Relaxed crystal structures

InNb5Te3 (Cm), relaxed in r2SCAN+rVV10:
{"group": "Cm", "cell": {"a": 14.733, "b": 3.595, "c": 10.455, "beta": 135.91}, "sites": [["Nb", "2a", 0, 0, 0], ["Nb", "2a", 0.6236, 0, 0.9351], ["Nb", "2a", 0.6834, 0, 0.3112], ["Nb", "2a", 0.3698, 0, 0.052], ["Nb", "2a", 0.3111, 0, 0.6874], ["In", "2a", 0.2997, 0, 0.2455], ["Te", "2a", 0.0511, 0, 0.3373], ["Te", "2a", 0.7039, 0, 0.7581], ["Te", "2a", 0.9413, 0, 0.6518]]}

InTh4Te3 (Im-3m), relaxed in r2SCAN+rVV10:
{"group": "Im-3m", "cell": {"a": 7.712}, "sites": [["Th", "8c", 0.25, 0.25, 0.25], ["In", "2a", 0, 0, 0], ["Te", "6b", 0, 0.5, 0.5]]}

Th2InTe (Cmcm), relaxed in r2SCAN+rVV10:
{"group": "Cmcm", "cell": {"a": 4.435, "b": 25.047, "c": 4.406}, "sites": [["Th", "4c", 0, 0.0696, 0.25], ["Th", "4c", 0, 0.3321, 0.25], ["In", "4c", 0, 0.4624, 0.25], ["Te", "4c", 0, 0.1991, 0.25]]}

InTh3Te2 (Cmcm), relaxed in r2SCAN+rVV10:
{"group": "Cmcm", "cell": {"a": 4.37, "b": 38.224, "c": 4.42}, "sites": [["Th", "4c", 0, 0.0463, 0.25], ["Te", "4c", 0, 0.1312, 0.25], ["Th", "4c", 0, 0.2173, 0.25], ["Te", "4c", 0, 0.302, 0.25], ["Th", "4c", 0, 0.3899, 0.25], ["In", "4c", 0, 0.4755, 0.25]]}

InTh5Te4 (Pmma), relaxed in optB88-vdW:
{"group": "Pmma", "cell": {"a": 5.465, "b": 3.833, "c": 27.628}, "sites": [["Th", "2e", 0.25, 0, 0.0545], ["Th", "2e", 0.25, 0, 0.8484], ["Th", "2e", 0.25, 0, 0.2516], ["Th", "2e", 0.25, 0, 0.6486], ["Th", "2e", 0.25, 0, 0.4502], ["In", "2f", 0.25, 0.5, 0.9523], ["Te", "2f", 0.25, 0.5, 0.1542], ["Te", "2f", 0.25, 0.5, 0.7474], ["Te", "2f", 0.25, 0.5, 0.3513], ["Te", "2f", 0.25, 0.5, 0.5495]]}

InTh5Te4 (P2/m), no spin, relaxed in r2SCAN+rVV10:
{"group": "P2/m", "cell": {"a": 5.469, "b": 3.816, "c": 27.406, "beta": 92.67}, "sites": [["Th", "2m", 0.1847, 0, 0.0537], ["Th", "2m", 0.6682, 0, 0.1497], ["Th", "2m", 0.1926, 0, 0.2506], ["Th", "2m", 0.7156, 0, 0.3508], ["Th", "2m", 0.2386, 0, 0.45], ["In", "2n", 0.6802, 0.5, 0.044], ["Te", "2n", 0.1702, 0.5, 0.153], ["Te", "2n", 0.6931, 0.5, 0.2515], ["Te", "2n", 0.2156, 0.5, 0.3507], ["Te", "2n", 0.7383, 0.5, 0.4503]]}

InTh5Te4 (P2/m), relaxed in r2SCAN+rVV10:
{"group": "P2/m", "cell": {"a": 5.473, "b": 3.817, "c": 27.412, "beta": 92.68}, "sites": [["Th", "2m", 0.1843, 0, 0.0538], ["Th", "2m", 0.6674, 0, 0.1499], ["Th", "2m", 0.1919, 0, 0.2506], ["Th", "2m", 0.7151, 0, 0.3507], ["Th", "2m", 0.2385, 0, 0.4501], ["In", "2n", 0.6795, 0.5, 0.0441], ["Te", "2n", 0.169, 0.5, 0.1529], ["Te", "2n", 0.6922, 0.5, 0.2514], ["Te", "2n", 0.2153, 0.5, 0.3506], ["Te", "2n", 0.7385, 0.5, 0.4503]]}

CoInTe2 (C2), relaxed in r2SCAN+rVV10:
{"group": "C2", "cell": {"a": 13.754, "b": 6.19, "c": 6.218, "beta": 114.89}, "sites": [["Co", "4c", 0.1234, 0, 0.3572], ["In", "4c", 0.1277, 0.5035, 0.8637], ["Te", "2a", 0, 0.2219, 0], ["Te", "2b", 0, 0.7898, 0.5], ["Te", "4c", 0.2499, 0.7286, 0.2915]]}

La3InTe2 (Cmcm), relaxed in r2SCAN+rVV10:
{"group": "Cmcm", "cell": {"a": 4.673, "b": 38.054, "c": 4.531}, "sites": [["La", "4c", 0, 0.0422, 0.25], ["Te", "4c", 0, 0.1257, 0.25], ["La", "4c", 0, 0.2096, 0.25], ["Te", "4c", 0, 0.295, 0.25], ["La", "4c", 0, 0.3819, 0.25], ["In", "4c", 0, 0.4736, 0.25]]}
